Relaxed surfaces of HfNpC2 (R-3m)

Miller indices refer to the conventional cell with roughly a = 3.4 Å, c = 17.0 Å. A slab's termination, or an adsorbate's site, needn't be the most stable one. Unless it was free, the lattice is the bulk crystal's, which may come from another functional.

A (10-14) slab (20 C, 10 Hf and 10 Np atoms), relaxed in r2SCAN:
40
Lattice="3.3639 0 0 0 13.8387 0 0 0 25.0439" pbc="T T F"
Np 1.682 1.386 7.596
Np 1.682 8.305 7.596
C 0 3.248 7.828
C 0 6.532 7.814
C 0 10.167 7.828
C 0 13.451 7.814
Hf 1.682 4.897 7.872
Hf 1.682 11.816 7.872
C 1.682 1.29 10.124
Np 0 3.061 10.141
C 1.682 4.901 10.069
Hf 0 6.571 10.114
C 1.682 8.21 10.124
Np 0 9.98 10.141
C 1.682 11.82 10.069
Hf 0 13.49 10.114
Hf 1.682 1.258 12.522
Np 1.682 4.717 12.522
C 0 6.535 12.473
Hf 1.682 8.177 12.522
Np 1.682 11.637 12.522
C 0 13.455 12.473
C 0 2.9 12.571
C 0 9.819 12.571
C 1.682 1.225 14.92
Hf 0 2.864 14.93
Np 0 6.374 14.902
C 1.682 8.145 14.92
Hf 0 9.783 14.93
Np 0 13.294 14.902
C 1.682 4.534 14.975
C 1.682 11.453 14.975
C 0 2.903 17.23
Hf 1.682 4.538 17.171
C 0 6.187 17.216
C 0 9.823 17.23
Hf 1.682 11.458 17.171
C 0 13.107 17.216
Np 1.682 1.13 17.448
Np 1.682 8.049 17.448
